Relaxed structures from a DFT study of Pb on Si's site at the 30° Shockley partial in Si (Fd-3m)

They can include metastable forms and reference structures, such as a clean host or a free molecule. Learned potentials proposed many of the starting structures, and made any amorphous part.

The defect in the dipole's cell (PbSi575), relaxed in r2SCAN:
576
Lattice="20.5541 -18.8822 0.9265 19.5229 18.8822 -0.7957 0 0 15.3992" pbc="T T T"
Si 11.994 9.021 -0.311
Si 27.566 9.825 -0.27
Si 25.379 6.677 -0.176
Si 25.36 9.025 -0.187
Si 14.233 9.806 -0.199
Si 14.259 12.173 -0.178
Si 16.549 3.531 -0.082
Si 23.222 3.533 -0.068
Si 16.499 5.887 -0.149
Si 23.17 5.885 -0.124
Si 18.724 6.667 -0.121
Si 18.706 9.023 -0.137
Si 20.929 9.807 -0.135
Si 20.938 12.164 -0.107
Si 16.501 12.951 -0.116
Si 23.157 12.951 -0.134
Si 23.193 15.307 -0.069
Si 21.016 2.741 -0.043
Si 16.56 15.311 -0.044
Si 18.802 16.106 -0.02
Si 12.379 -0.413 0.141
Si 18.912 -0.398 0.084
Si 14.55 0.387 0.069
Si 21.116 0.387 0.066
Si 27.727 0.486 0.135
Si 12.422 -2.78 0.265
Si 25.757 -2.752 0.27
Si 28.084 -6.677 0.417
Si 10.288 -6.036 0.432
Si 10.284 -3.728 0.434
Si 30.333 -5.893 0.541
Si 30.348 -3.522 0.51
Si 8.048 -6.726 0.551
Si 5.877 -2.773 0.668
Si 32.604 -2.731 0.834
Si 5.952 -0.392 0.846
Si 3.789 0.409 0.937
Si 39.555 -0.408 1.062
Si 37.365 0.397 1.112
Si 4.064 2.763 1.16
Si 6.332 3.527 1.243
Si 32.808 -0.382 1.267
Si 6.376 5.891 1.321
Si 33.113 3.607 1.423
Si 33.132 5.946 1.472
Si 8.625 6.641 1.523
Si 30.903 2.869 1.641
Si 28.699 6.718 1.601
Si 28.688 9.057 1.625
Si 10.881 9.816 1.596
Si 9.185 -0.626 1.714
Si 10.949 2.691 1.682
Si 13.136 5.875 1.684
Si 26.494 5.924 1.749
Si 15.357 9.027 1.739
Si 24.251 9.804 1.748
Si 13.173 3.512 1.764
Si 26.531 3.58 1.81
Si 19.84 5.881 1.813
Si 15.367 6.665 1.761
Si 22.057 6.666 1.802
Si 22.036 9.019 1.787
Si 17.589 9.808 1.784
Si 17.607 12.168 1.812
Si 24.252 12.152 1.772
Si 19.836 12.953 1.827
Si 17.677 2.743 1.866
Si 24.342 2.75 1.86
Si 19.894 3.526 1.871
Si 19.888 15.31 1.897
Si 22.113 16.108 1.879
Si 15.595 -0.402 2.043
Si 22.245 -0.402 1.997
Si 28.815 -0.383 2.019
Si 11.245 0.365 2.037
Si 17.799 0.39 2.007
Si 24.439 0.392 1.972
Si 17.965 -16.116 2.087
Si 20.19 -15.319 2.073
Si 20.239 -12.963 2.147
Si 20.176 -3.537 2.118
Si 15.725 -2.755 2.129
Si 22.392 -2.754 2.127
Si 15.821 -12.158 2.198
Si 22.469 -12.18 2.167
Si 15.821 -9.809 2.226
Si 22.485 -9.821 2.198
Si 18.037 -9.027 2.191
Si 24.718 -9.044 2.248
Si 18.014 -6.674 2.18
Si 24.706 -6.682 2.229
Si 13.57 -5.906 2.241
Si 20.231 -5.892 2.173
Si 13.527 -3.553 2.192
Si 26.896 -3.535 2.237
Si 11.387 -9.063 2.344
Si 26.938 -5.898 2.312
Si 9.169 -2.885 2.325
Si 29.12 -2.719 2.325
Si 30.884 0.612 2.264
Si 29.201 -9.861 2.411
Si 11.375 -6.726 2.368
Si 31.46 -6.693 2.49
Si 6.941 -5.955 2.495
Si 6.961 -3.617 2.542
Si 33.702 -5.913 2.667
Si 33.749 -3.547 2.741
Si 7.257 0.365 2.694
Si 36.016 -2.776 2.815
Si 2.72 -0.406 2.855
Si 0.53 0.399 2.905
Si 36.289 -0.42 3.027
Si 34.121 0.38 3.112
Si 7.478 2.704 3.151
Si 34.198 2.762 3.296
Si 32.026 6.717 3.416
Si 9.747 3.429 3.538
Si 29.789 3.718 3.531
Si 9.753 5.819 3.482
Si 29.785 6.027 3.536
Si 11.997 9.015 3.546
Si 11.99 6.638 3.586
Si 27.579 9.815 3.578
Si 14.316 2.732 3.73
Si 27.648 2.776 3.72
Si 16.493 5.882 3.702
Si 23.177 5.887 3.726
Si 18.719 6.665 3.729
Si 25.383 6.693 3.679
Si 18.705 9.023 3.711
Si 25.362 9.039 3.667
Si 14.233 9.808 3.655
Si 20.928 9.809 3.714
Si 14.256 12.178 3.679
Si 20.945 12.166 3.74
Si 16.497 12.952 3.741
Si 23.166 12.955 3.712
Si 21.02 2.743 3.807
Si 16.541 3.524 3.769
Si 23.227 3.533 3.782
Si 16.551 15.312 3.815
Si 23.215 15.312 3.775
Si 18.79 16.106 3.836
Si 18.943 -0.397 3.929
Si 25.515 -0.399 3.931
Si 14.435 0.383 3.949
Si 21.142 0.39 3.915
Si 27.687 0.406 3.892
Si 21.277 -16.115 3.99
Si 16.883 -15.315 4.035
Si 23.519 -15.321 4.019
Si 19.054 -2.751 4.032
Si 12.223 -0.431 4.047
Si 16.917 -12.958 4.104
Si 23.575 -12.962 4.094
Si 19.136 -12.172 4.081
Si 19.145 -9.816 4.113
Si 21.368 -9.034 4.12
Si 21.349 -6.677 4.107
Si 16.902 -5.893 4.106
Si 23.575 -5.899 4.138
Si 16.847 -3.541 4.054
Si 23.522 -3.542 4.076
Si 12.415 -2.776 4.122
Si 25.741 -2.747 4.122
Si 25.818 -12.189 4.163
Si 12.508 -9.834 4.239
Si 25.843 -9.822 4.187
Si 14.712 -9.029 4.161
Si 14.692 -6.68 4.154
Si 28.084 -9.044 4.306
Si 28.093 -6.664 4.263
Si 10.244 -5.914 4.289
Si 10.224 -3.554 4.298
Si 30.344 -3.458 4.308
Si 8.044 -6.722 4.402
Si 30.333 -5.848 4.362
Si 5.919 -2.791 4.51
Si 6.135 -0.43 4.633
Si 32.631 -2.736 4.659
Si 3.929 0.392 4.739
Si 30.937 0.613 4.721
Si 39.498 -0.408 4.948
Si 32.991 -0.403 5.015
Si 37.307 0.396 5.007
Si 4.085 2.756 4.999
Si 6.347 3.519 5.076
Si 33.135 3.614 5.243
Si 6.386 5.887 5.161
Si 33.14 5.952 5.316
Si 30.934 2.87 5.36
Si 8.632 6.643 5.367
Si 10.876 9.837 5.437
Si 10.922 2.677 5.547
Si 13.13 5.859 5.538
Si 28.692 6.732 5.496
Si 28.685 9.066 5.498
Si 13.159 3.494 5.619
Si 26.536 3.556 5.641
Si 26.495 5.909 5.593
Si 15.361 6.657 5.612
Si 22.056 6.668 5.648
Si 15.358 9.02 5.588
Si 22.034 9.021 5.636
Si 17.59 9.803 5.634
Si 24.245 9.812 5.598
Si 24.246 12.156 5.627
Si 28.995 -0.354 5.715
Si 17.679 2.745 5.712
Si 24.34 2.748 5.714
Si 19.893 3.53 5.719
Si 19.841 5.884 5.66
Si 17.613 12.163 5.659
Si 19.842 12.952 5.674
Si 19.897 15.309 5.739
Si 22.125 16.109 5.72
Si 15.623 -0.403 5.849
Si 17.815 0.392 5.829
Si 24.436 0.393 5.848
Si 17.957 -16.116 5.945
Si 20.184 -15.317 5.929
Si 22.24 -0.401 5.865
Si 20.236 -12.96 5.999
Si 15.827 -12.154 6.043
Si 22.466 -12.173 6.019
Si 22.487 -9.813 6.048
Si 18.039 -9.025 6.042
Si 18.014 -6.673 6.034
Si 20.23 -5.891 6.026
Si 13.532 -3.557 6.04
Si 20.173 -3.537 5.971
Si 15.729 -2.756 5.971
Si 22.389 -2.753 5.981
Si 11.088 0.346 5.988
Si 15.823 -9.805 6.076
Si 24.721 -9.033 6.099
Si 24.716 -6.669 6.078
Si 13.575 -5.909 6.083
Si 26.92 -3.51 6.079
Si 11.387 -9.066 6.168
Si 11.378 -6.73 6.168
Si 26.951 -5.879 6.157
Si 29.157 -2.689 6.156
Si 29.203 -9.856 6.257
Si 31.447 -6.66 6.328
Si 9.143 -2.873 6.304
Si 6.935 -5.956 6.35
Si 6.943 -3.62 6.422
Si 33.694 -5.901 6.522
Si 33.734 -3.532 6.602
Si 2.786 -0.404 6.649
Si 7.091 0.394 6.649
Si 35.998 -2.767 6.673
Si 0.596 0.4 6.709
Si 36.171 -0.402 6.919
Si 9.141 -0.622 6.961
Si 33.968 0.421 7.018
Si 7.448 2.723 7.021
Si 34.166 2.784 7.152
Si 9.746 5.826 7.334
Si 32.031 6.721 7.263
Si 9.732 3.439 7.394
Si 29.845 3.566 7.354
Si 29.827 5.922 7.373
Si 11.986 6.64 7.431
Si 11.997 9.018 7.383
Si 27.564 9.831 7.428
Si 25.373 6.69 7.515
Si 25.356 9.034 7.509
Si 14.234 9.806 7.5
Si 14.262 12.174 7.52
Si 27.857 0.428 7.636
Si 14.33 2.733 7.578
Si 27.659 2.776 7.555
Si 16.548 3.531 7.619
Si 23.22 3.534 7.629
Si 16.499 5.887 7.552
Si 23.168 5.887 7.574
Si 18.723 6.668 7.58
Si 18.706 9.024 7.564
Si 20.929 9.809 7.566
Si 20.938 12.165 7.594
Si 16.503 12.951 7.583
Si 23.157 12.954 7.568
Si 23.193 15.309 7.632
Si 25.639 -0.39 7.742
Si 21.013 2.742 7.655
Si 16.563 15.31 7.653
Si 18.806 16.107 7.678
Si 21.293 -16.114 7.832
Si 12.377 -0.413 7.841
Si 18.902 -0.399 7.782
Si 14.548 0.386 7.771
Si 21.102 0.388 7.762
Si 16.867 -15.316 7.889
Si 23.532 -15.322 7.858
Si 23.583 -12.963 7.937
Si 19.133 -12.172 7.932
Si 16.84 -3.538 7.907
Si 23.534 -3.533 7.922
Si 19.047 -2.751 7.884
Si 16.911 -12.958 7.956
Si 25.825 -12.193 8.006
Si 19.147 -9.815 7.962
Si 25.846 -9.824 8.034
Si 14.708 -9.031 8.011
Si 21.371 -9.031 7.97
Si 14.682 -6.682 8.006
Si 21.356 -6.673 7.956
Si 16.893 -5.891 7.957
Si 23.583 -5.891 7.987
Si 12.422 -2.779 7.965
Si 25.76 -2.741 7.964
Si 12.494 -9.815 8.089
Si 28.091 -6.66 8.112
Si 10.288 -6.034 8.132
Si 10.283 -3.726 8.134
Si 28.085 -9.042 8.154
Si 30.327 -5.838 8.214
Si 30.331 -3.442 8.166
Si 8.047 -6.721 8.251
Si 5.878 -2.772 8.368
Si 32.606 -2.716 8.527
Si 5.952 -0.392 8.546
Si 3.788 0.41 8.637
Si 39.57 -0.408 8.754
Si 37.386 0.399 8.797
Si 4.065 2.764 8.86
Si 6.333 3.529 8.942
Si 32.852 -0.373 8.951
Si 6.377 5.893 9.019
Si 33.124 3.616 9.118
Si 33.138 5.954 9.169
Si 8.626 6.644 9.22
Si 30.909 2.902 9.312
Si 28.697 6.729 9.297
Si 28.687 9.064 9.324
Si 10.881 9.824 9.278
Si 9.185 -0.625 9.416
Si 10.949 2.692 9.382
Si 13.136 5.875 9.383
Si 26.495 5.924 9.423
Si 15.357 9.028 9.439
Si 24.251 9.804 9.449
Si 13.173 3.513 9.464
Si 26.533 3.581 9.468
Si 19.841 5.882 9.513
Si 15.366 6.666 9.461
Si 22.057 6.666 9.501
Si 22.036 9.019 9.487
Si 17.589 9.809 9.485
Si 17.607 12.169 9.512
Si 24.253 12.152 9.473
Si 19.836 12.954 9.528
Si 28.848 -0.365 9.627
Si 24.454 0.391 9.636
Si 17.678 2.743 9.566
Si 24.345 2.749 9.552
Si 19.894 3.527 9.571
Si 19.888 15.311 9.598
Si 22.113 16.109 9.581
Si 15.594 -0.401 9.744
Si 22.254 -0.399 9.673
Si 11.244 0.366 9.738
Si 17.798 0.391 9.708
Si 17.971 -16.114 9.785
Si 20.195 -15.317 9.771
Si 20.242 -12.96 9.846
Si 20.18 -3.535 9.817
Si 15.725 -2.754 9.83
Si 22.397 -2.751 9.826
Si 15.826 -12.152 9.896
Si 22.472 -12.177 9.865
Si 15.824 -9.804 9.925
Si 22.488 -9.817 9.897
Si 18.04 -9.023 9.89
Si 24.721 -9.039 9.947
Si 18.017 -6.671 9.879
Si 24.712 -6.676 9.928
Si 13.571 -5.904 9.94
Si 20.234 -5.889 9.872
Si 13.527 -3.552 9.892
Si 26.908 -3.523 9.929
Si 30.92 0.64 9.881
Si 11.388 -9.061 10.042
Si 26.944 -5.889 10.01
Si 9.169 -2.885 10.026
Si 29.13 -2.696 10.026
Si 29.202 -9.856 10.106
Si 11.375 -6.724 10.067
Si 31.46 -6.681 10.16
Si 6.942 -5.955 10.197
Si 6.961 -3.617 10.244
Si 33.702 -5.908 10.361
Si 33.748 -3.542 10.435
Si 7.256 0.365 10.395
Si 36.018 -2.774 10.51
Si 2.719 -0.405 10.556
Si 0.529 0.399 10.606
Si 36.328 -0.421 10.711
Si 34.174 0.384 10.791
Si 7.477 2.705 10.85
Si 34.206 2.768 10.994
Si 32.031 6.723 11.114
Si 9.747 3.431 11.238
Si 29.792 3.728 11.214
Si 9.752 5.822 11.18
Si 29.788 6.035 11.23
Si 11.994 9.023 11.237
Si 11.988 6.643 11.281
Si 27.581 9.812 11.28
Si 27.63 0.477 11.419
Si 14.317 2.734 11.431
Si 27.635 2.819 11.385
Si 16.494 5.882 11.403
Si 23.18 5.885 11.423
Si 18.719 6.665 11.429
Si 25.39 6.68 11.37
Si 18.705 9.023 11.412
Si 25.366 9.029 11.363
Si 14.231 9.811 11.352
Si 20.929 9.808 11.415
Si 14.253 12.181 11.376
Si 20.944 12.166 11.441
Si 16.494 12.954 11.44
Si 23.166 12.953 11.414
Si 21.024 2.743 11.504
Si 16.542 3.525 11.47
Si 23.231 3.531 11.476
Si 16.548 15.314 11.514
Si 23.215 15.31 11.477
Si 18.788 16.107 11.536
Si 18.954 -0.395 11.623
Si 25.505 -0.396 11.6
Si 21.157 0.39 11.603
Si 21.277 -16.115 11.69
Si 16.888 -15.31 11.733
Si 23.519 -15.322 11.718
Si 19.058 -2.749 11.731
Si 12.225 -0.43 11.747
Si 14.437 0.384 11.651
Si 16.921 -12.953 11.803
Si 23.575 -12.963 11.794
Si 19.14 -12.169 11.78
Si 19.147 -9.813 11.811
Si 21.371 -9.032 11.818
Si 21.352 -6.675 11.805
Si 16.904 -5.89 11.805
Si 23.578 -5.897 11.837
Si 16.85 -3.539 11.754
Si 23.534 -3.538 11.775
Si 12.415 -2.776 11.822
Si 25.758 -2.744 11.819
Si 25.818 -12.19 11.861
Si 12.51 -9.83 11.937
Si 25.843 -9.824 11.885
Si 14.715 -9.025 11.86
Si 14.694 -6.677 11.853
Si 28.084 -9.045 12.003
Si 28.094 -6.666 11.96
Si 10.244 -5.915 11.989
Si 30.345 -5.87 12.044
Si 10.225 -3.554 11.998
Si 30.357 -3.491 11.999
Si 8.045 -6.725 12.104
Si 5.918 -2.792 12.211
Si 6.132 -0.43 12.334
Si 31.118 0.71 12.279
Si 32.635 -2.736 12.358
Si 3.925 0.392 12.441
Si 33.067 -0.412 12.691
Si 39.495 -0.407 12.652
Si 37.303 0.396 12.712
Si 4.083 2.755 12.7
Si 6.346 3.518 12.776
Si 33.155 3.644 12.941
Si 6.385 5.886 12.861
Si 30.959 2.908 13.042
Si 33.154 5.973 13.016
Si 8.631 6.642 13.066
Si 10.877 9.832 13.136
Si 10.921 2.678 13.246
Si 13.127 5.864 13.237
Si 28.697 6.72 13.199
Si 28.688 9.057 13.2
Si 13.158 3.498 13.318
Si 26.535 3.55 13.34
Si 26.497 5.903 13.294
Si 15.36 6.659 13.311
Si 22.06 6.665 13.347
Si 15.355 9.022 13.287
Si 22.036 9.018 13.335
Si 17.588 9.804 13.333
Si 24.25 9.801 13.297
Si 24.248 12.148 13.327
Si 17.683 2.744 13.411
Si 24.339 2.749 13.413
Si 19.898 3.527 13.417
Si 19.844 5.882 13.359
Si 17.61 12.164 13.358
Si 19.84 12.952 13.374
Si 19.894 15.31 13.44
Si 22.122 16.108 13.42
Si 15.63 -0.402 13.548
Pb 29.058 -0.349 13.47
Si 17.825 0.392 13.527
Si 24.444 0.396 13.537
Si 17.954 -16.116 13.645
Si 20.181 -15.32 13.629
Si 22.248 -0.4 13.559
Si 20.233 -12.963 13.699
Si 22.462 -12.18 13.719
Si 15.838 -12.14 13.742
Si 22.481 -9.823 13.748
Si 18.044 -9.019 13.742
Si 18.017 -6.668 13.733
Si 20.234 -5.888 13.725
Si 13.534 -3.557 13.74
Si 20.178 -3.534 13.669
Si 15.731 -2.755 13.671
Si 22.395 -2.753 13.678
Si 11.089 0.347 13.687
Si 15.829 -9.796 13.775
Si 24.713 -9.049 13.799
Si 24.702 -6.692 13.777
Si 13.576 -5.909 13.783
Si 26.905 -3.554 13.787
Si 11.388 -9.068 13.868
Si 11.379 -6.732 13.869
Si 26.932 -5.913 13.858
Si 29.181 -2.914 13.909
Si 29.201 -9.858 13.956
Si 31.448 -6.669 14.027
Si 9.143 -2.874 14.003
Si 6.935 -5.959 14.051
Si 6.943 -3.622 14.122
Si 33.692 -5.903 14.223
Si 33.733 -3.535 14.302
Si 7.091 0.393 14.348
Si 35.994 -2.765 14.375
Si 2.779 -0.405 14.352
Si 0.587 0.398 14.416
Si 36.157 -0.4 14.627
Si 9.141 -0.622 14.659
Si 33.95 0.423 14.733
Si 7.448 2.723 14.72
Si 34.158 2.787 14.854
Si 9.745 5.826 15.034
Si 32.029 6.717 14.964
Si 9.732 3.439 15.094
Si 29.85 3.532 15.065
Si 29.83 5.898 15.077
Si 11.985 6.643 15.132
Si 14.33 2.734 15.276
Si 27.638 2.808 15.287
Si 21.289 -16.116 15.534
Si 25.576 -0.4 15.471
Si 16.862 -15.317 15.59
Si 23.529 -15.325 15.559
Si 23.579 -12.967 15.638
Si 19.131 -12.174 15.633
Si 16.841 -3.538 15.606
Si 23.53 -3.539 15.622
Si 19.049 -2.751 15.582
Si 16.909 -12.959 15.656
Si 25.822 -12.199 15.707
Si 19.145 -9.816 15.663
Si 25.842 -9.832 15.734
Si 14.707 -9.033 15.711
Si 21.369 -9.034 15.67
Si 14.682 -6.683 15.706
Si 21.353 -6.677 15.656
Si 16.893 -5.891 15.657
Si 23.579 -5.898 15.686
Si 12.493 -9.819 15.79
Si 28.081 -9.054 15.856
